Relaxed point defects in NaAlGeSe4 (I222)

Each is one defect in a periodic cell, named by the atoms that it adds and removes. Nearby atoms may have rearranged, and its site needn't be the most stable one. Unless it was free, the lattice is the bulk crystal's, which may come from another functional.

One interstitial Na atom (Al18Ge18Na19Se72, charge +1), relaxed in r2SCAN+rVV10:
127
Lattice="11.8881 3.7864 9.2147 -11.8881 -3.7864 9.2147 0 -15.1458 6.1431" pbc="T T T"
Al 0.014 -3.785 3.07
Se -1.239 -5.104 4.633
Se 1.295 -2.48 4.627
Se -2.675 -1.326 4.568
Ge 0.006 -11.351 6.15
Ge 0.031 -3.792 6.141
Na 0.047 -0.021 6.117
Al 3.954 0.005 6.141
Al -3.948 -7.541 6.156
Na 0.036 -7.548 6.179
Se -1.242 -2.479 7.648
Se 9.19 2.496 7.629
Se -2.706 -13.835 7.69
Se 1.274 -12.661 7.658
Se -1.272 -10.043 7.656
Se -5.212 -8.885 7.691
Se 2.696 -8.893 7.691
Se 5.248 -6.275 7.725
Se -2.679 -6.248 7.719
Se -6.655 -5.093 7.657
Se 1.3 -5.098 7.662
Se 6.635 -2.467 7.656
Se 2.683 -1.309 7.697
Se 5.22 1.314 7.704
Ge -3.958 -15.154 9.212
Na -3.958 -11.362 9.219
Al -0.001 -11.354 9.215
Na 3.958 -11.373 9.226
Ge -3.958 -7.57 9.215
Ge 3.931 -7.573 9.216
Na -11.875 -3.803 9.229
Al -7.926 -3.778 9.212
Na -3.963 -3.79 9.215
Al 0.013 -3.792 9.214
Na 3.938 -3.77 9.21
Al 7.924 -3.744 9.214
Ge 3.953 -0.003 9.211
Se -5.211 -13.837 10.737
Se 2.682 -13.828 10.727
Se -10.604 -8.885 10.725
Se -2.703 -8.883 10.741
Se 5.247 -8.871 10.706
Se 2.691 -6.257 10.738
Se -5.239 -6.248 10.711
Se -2.67 -1.323 10.733
Se 5.22 -1.319 10.722
Se 10.627 1.306 10.726
Se -1.269 -12.666 10.776
Se -6.647 -10.053 10.776
Se 1.275 -10.045 10.773
Se -9.2 -5.085 10.771
Se -1.258 -5.105 10.772
Se 6.682 -5.108 10.769
Se -6.667 -2.458 10.776
Se 1.281 -2.483 10.776
Se 9.214 -2.466 10.77
Na -7.919 -15.156 12.283
Al -3.943 -15.179 12.273
Ge -7.923 -11.36 12.282
Ge 0.009 -11.359 12.281
Ge 7.888 -11.351 12.28
Na -0.004 -7.558 12.271
Al 3.985 -7.561 12.284
Na -7.944 -7.548 12.264
Al -3.972 -7.541 12.275
Ge -7.932 -3.776 12.286
Ge 0.009 -3.796 12.286
Ge 7.969 -3.8 12.283
Na 0.025 -0.017 12.284
Al 3.962 -0.002 12.286
Na 7.929 0 12.291
Na 7.926 -7.574 13.273
Se -9.19 -17.609 13.795
Se -2.609 -13.902 13.819
Se -10.636 -13.831 13.829
Se -6.654 -12.694 13.792
Se 1.255 -12.662 13.816
Se -9.17 -10.054 13.812
Se 6.579 -10.115 13.821
Se -1.265 -10.023 13.785
Se 2.715 -8.891 13.825
Se -5.305 -8.823 13.821
Se -6.659 -5.084 13.797
Se 1.27 -5.11 13.804
Se 9.277 -5.032 13.828
Se -1.263 -2.478 13.792
Se 6.666 -2.5 13.771
Se 2.7 -1.316 13.845
Se 5.23 1.316 13.843
Se -5.217 -16.438 13.868
Se 10.625 -8.9 13.856
Se -2.697 -6.284 13.869
Se 5.23 -6.247 13.86
Na -3.959 -11.361 14.381
Ge -3.916 -15.14 15.36
Al -7.899 -11.372 15.361
Na 3.933 -11.388 15.391
Al 7.916 -11.39 15.367
Al -0.021 -11.341 15.359
Ge -3.999 -7.583 15.361
Ge 3.961 -7.589 15.362
Na -3.959 -3.788 15.359
Al 0.002 -3.79 15.357
Na 3.945 -3.775 15.378
Ge 3.964 0.003 15.356
Se -5.204 -13.829 16.871
Se 2.682 -13.842 16.871
Se 6.65 -12.686 16.929
Se -1.281 -12.649 16.939
Se 1.275 -10.035 16.903
Se -2.719 -8.896 16.877
Se 5.239 -8.893 16.872
Se 2.693 -6.277 16.868
Se -1.261 -5.107 16.918
Se 1.271 -2.476 16.913
Al -3.961 -15.188 18.428
Na -3.967 -11.357 18.428
Ge 0.041 -11.357 18.428
Na 0.01 -7.562 18.439
Al 3.97 -7.577 18.429
Ge 0.008 -3.79 18.428
Se -1.28 -10.062 19.915
Se -5.249 -16.468 19.984
Se -2.718 -13.823 19.982
Se 1.28 -12.671 19.953
Se 2.696 -8.884 19.989
Al -0.019 -11.369 21.497

Al in place of one Ge atom (Al19Ge17Na18Se72, charge -1), relaxed in r2SCAN+rVV10:
126
Lattice="11.8881 3.7864 9.2147 -11.8881 -3.7864 9.2147 0 -15.1458 6.1431" pbc="T T T"
Al -0.001 -3.785 3.073
Se -1.265 -5.107 4.625
Se 1.268 -2.485 4.642
Se -2.71 -1.319 4.586
Al 0 -11.359 6.142
Na -0.003 -7.696 6.149
Ge -0.003 -3.803 6.145
Na -0.005 -15.018 6.154
Al -3.957 -7.563 6.157
Al 3.969 -0.017 6.161
Se 9.177 2.456 7.643
Se -2.691 -13.846 7.69
Se 1.307 -12.666 7.664
Se -1.304 -10.048 7.663
Se -5.233 -8.863 7.717
Se 2.693 -8.87 7.691
Se 5.236 -6.259 7.698
Se -2.704 -6.238 7.715
Se -6.662 -5.094 7.661
Se 1.261 -5.112 7.662
Se -1.272 -2.484 7.654
Se 6.658 -2.474 7.673
Se 2.699 -1.328 7.722
Se 5.235 1.3 7.719
Al 0.001 -11.358 9.144
Na 3.813 -11.406 9.141
Na -3.817 -11.315 9.143
Ge -3.961 -15.142 9.206
Ge -3.951 -7.564 9.233
Ge 3.967 -7.577 9.207
Al -7.936 -3.791 9.229
Na -3.977 -3.783 9.213
Al -0.001 -3.792 9.215
Na 3.971 -3.796 9.219
Al 7.93 -3.792 9.226
Ge 3.965 -0.008 9.228
Se -5.221 -13.814 10.706
Se -10.619 -8.872 10.721
Se 5.224 -8.905 10.711
Se 2.711 -6.254 10.727
Se -5.231 -6.248 10.737
Se -2.72 -1.322 10.712
Se 5.231 -1.313 10.748
Se 10.622 1.322 10.735
Se 2.69 -13.863 10.763
Se -1.257 -12.671 10.763
Se -6.642 -10.03 10.77
Se 1.258 -10.05 10.767
Se -2.689 -8.86 10.764
Se -9.183 -5.122 10.787
Se -1.265 -5.101 10.781
Se 6.674 -5.113 10.782
Se -6.656 -2.496 10.791
Se 1.265 -2.475 10.773
Se 9.19 -2.467 10.779
Al -3.981 -15.135 12.272
Na -0.004 -15.142 12.28
Ge -0.001 -11.361 12.269
Ge 7.926 -11.368 12.267
Ge -7.925 -11.349 12.266
Na -7.917 -7.577 12.289
Al -3.969 -7.557 12.302
Na 0.008 -7.585 12.282
Al 3.981 -7.582 12.273
Ge -7.934 -3.799 12.305
Ge 0.003 -3.787 12.29
Ge 7.931 -3.79 12.296
Al 3.96 0.01 12.299
Na 7.917 0.003 12.287
Na -8.071 -15.105 12.366
Na 8.062 -7.608 12.358
Se -9.208 -17.632 13.812
Se -5.247 -16.455 13.829
Se -10.581 -13.838 13.837
Se -2.706 -13.834 13.837
Se -6.65 -12.651 13.784
Se 1.268 -12.669 13.799
Se -1.271 -10.05 13.795
Se 6.65 -10.063 13.782
Se -9.176 -10.026 13.783
Se 2.705 -8.885 13.836
Se 10.581 -8.88 13.836
Se 5.244 -6.261 13.83
Se -6.657 -5.116 13.814
Se 1.267 -5.095 13.809
Se 9.202 -5.083 13.813
Se -1.269 -2.473 13.794
Se 6.658 -2.473 13.802
Se 2.698 -1.316 13.849
Se -5.233 -8.876 13.86
Se -2.699 -6.247 13.864
Se 5.212 1.331 13.857
Ge -3.98 -15.147 15.342
Al -7.927 -11.351 15.345
Al 7.927 -11.363 15.344
Ge 3.976 -7.568 15.343
Na -3.962 -11.361 15.36
Al -0.001 -11.357 15.358
Na 3.964 -11.358 15.358
Ge -3.962 -7.569 15.371
Na -3.975 -3.781 15.358
Al -0.002 -3.776 15.363
Na 3.973 -3.785 15.361
Ge 3.954 0.007 15.369
Se -5.256 -13.843 16.85
Se 2.69 -13.835 16.873
Se -1.274 -12.663 16.918
Se 6.656 -12.671 16.91
Se 1.272 -10.051 16.919
Se -2.686 -8.881 16.877
Se 5.251 -8.872 16.852
Se 2.714 -6.247 16.853
Se -1.27 -5.087 16.923
Se 1.261 -2.456 16.917
Al -3.997 -15.159 18.414
Na -0.01 -15.135 18.437
Ge 0.001 -11.358 18.447
Na 0.003 -7.573 18.438
Al 3.993 -7.554 18.414
Ge -0.002 -3.768 18.432
Se -2.711 -13.853 19.948
Se 2.709 -8.861 19.947
Se -5.247 -16.471 19.984
Se 1.255 -12.672 19.951
Se -1.255 -10.044 19.95
Al 0 -11.358 21.571

One Na vacancy (Al18Ge18Na17Se72, charge -1), relaxed in r2SCAN+rVV10:
125
Lattice="11.8881 3.7864 9.2147 -11.8881 -3.7864 9.2147 0 -15.1458 6.1431" pbc="T T T"
Al -0.03 -3.79 3.054
Se -1.265 -5.123 4.639
Se 1.252 -2.483 4.627
Se -2.698 -1.296 4.58
Ge 0 -11.419 6.144
Al -3.969 -7.569 6.143
Na 0.001 -7.6 6.148
Ge -0.003 -3.797 6.136
Al 3.97 0 6.136
Se -1.264 -10.063 7.646
Se 9.197 2.463 7.628
Se -2.691 -13.822 7.723
Se 1.277 -12.679 7.674
Se -5.233 -8.884 7.704
Se 2.7 -8.881 7.704
Se -2.701 -6.26 7.704
Se 5.232 -6.257 7.701
Se -6.674 -5.087 7.666
Se 1.264 -5.108 7.657
Se -1.272 -2.484 7.654
Se 6.655 -2.479 7.656
Se 2.697 -1.312 7.697
Se 5.231 1.309 7.704
Ge -3.97 -15.121 9.205
Na -3.95 -11.376 9.203
Al 0.026 -11.355 9.2
Na 3.941 -11.377 9.197
Ge -3.963 -7.576 9.217
Ge 3.968 -7.572 9.215
Al -7.991 -3.788 9.214
Na -3.984 -3.781 9.213
Al -0.003 -3.793 9.212
Na 3.959 -3.783 9.217
Al 7.922 -3.789 9.218
Ge 3.963 -0.001 9.212
Se 2.696 -13.851 10.722
Se -5.256 -13.835 10.736
Se -10.627 -8.872 10.718
Se -2.695 -8.888 10.73
Se 5.234 -8.886 10.727
Se -5.228 -6.263 10.728
Se 2.702 -6.258 10.729
Se -2.701 -1.31 10.729
Se 5.231 -1.314 10.723
Se 10.606 1.32 10.742
Se -1.257 -12.662 10.771
Se -6.656 -10.049 10.773
Se 1.266 -10.028 10.786
Se -9.199 -5.112 10.798
Se -1.269 -5.106 10.771
Se 6.654 -5.105 10.775
Se -6.674 -2.486 10.762
Se 1.265 -2.482 10.771
Se 9.183 -2.474 10.776
Na -7.942 -15.159 12.299
Al -3.972 -15.145 12.279
Na -0.003 -15.145 12.266
Ge -7.925 -11.36 12.285
Ge -0.001 -11.352 12.283
Ge 7.917 -11.385 12.289
Na -7.939 -7.559 12.271
Al -3.961 -7.573 12.285
Na 0.001 -7.574 12.29
Al 3.968 -7.574 12.288
Na 7.943 -7.588 12.306
Ge -7.919 -3.812 12.278
Ge 0.001 -3.797 12.289
Ge 7.918 -3.786 12.29
Na -0.001 -0.001 12.312
Al 3.972 0.002 12.29
Na 7.94 0.02 12.267
Se -9.198 -17.613 13.77
Se -5.233 -16.457 13.844
Se -2.699 -13.835 13.842
Se -6.659 -12.67 13.802
Se 1.268 -12.663 13.802
Se 6.669 -10.058 13.804
Se -9.192 -10.044 13.795
Se -1.269 -10.04 13.801
Se -5.229 -8.887 13.844
Se 2.703 -8.893 13.843
Se 10.609 -8.892 13.83
Se -2.694 -6.263 13.846
Se -6.633 -5.098 13.81
Se 1.267 -5.118 13.79
Se 9.184 -5.098 13.802
Se -1.257 -2.485 13.798
Se 6.649 -2.471 13.799
Se 2.7 -1.299 13.844
Se 5.255 1.312 13.832
Se -10.624 -13.848 13.857
Se 5.228 -6.26 13.852
Ge -3.966 -15.148 15.354
Al -7.928 -11.356 15.356
Na -3.961 -11.363 15.361
Al 0.001 -11.351 15.359
Na 3.98 -11.366 15.359
Al 7.988 -11.358 15.353
Ge -3.964 -7.574 15.357
Ge 3.963 -7.58 15.362
Na -3.952 -3.774 15.371
Al 0.026 -3.789 15.373
Na 3.939 -3.769 15.382
Ge 3.97 0.023 15.361
Se -5.235 -13.833 16.863
Se 2.698 -13.836 16.872
Se -1.266 -12.663 16.917
Se 6.67 -12.658 16.902
Se 1.268 -10.037 16.916
Se -2.699 -8.886 16.872
Se 5.232 -8.887 16.875
Se 2.695 -6.263 16.868
Se -1.266 -5.082 16.925
Se 1.274 -2.467 16.902
Al -3.974 -15.146 18.432
Ge 0.002 -11.348 18.434
Al 3.96 -7.574 18.43
Na -0.004 -7.543 18.425
Ge -0.002 -3.729 18.431
Se 1.255 -12.661 19.946
Se -1.265 -10.024 19.931
Se -5.258 -16.456 19.973
Se -2.701 -13.848 19.988
Se 2.693 -8.884 19.989
Al -0.028 -11.354 21.518
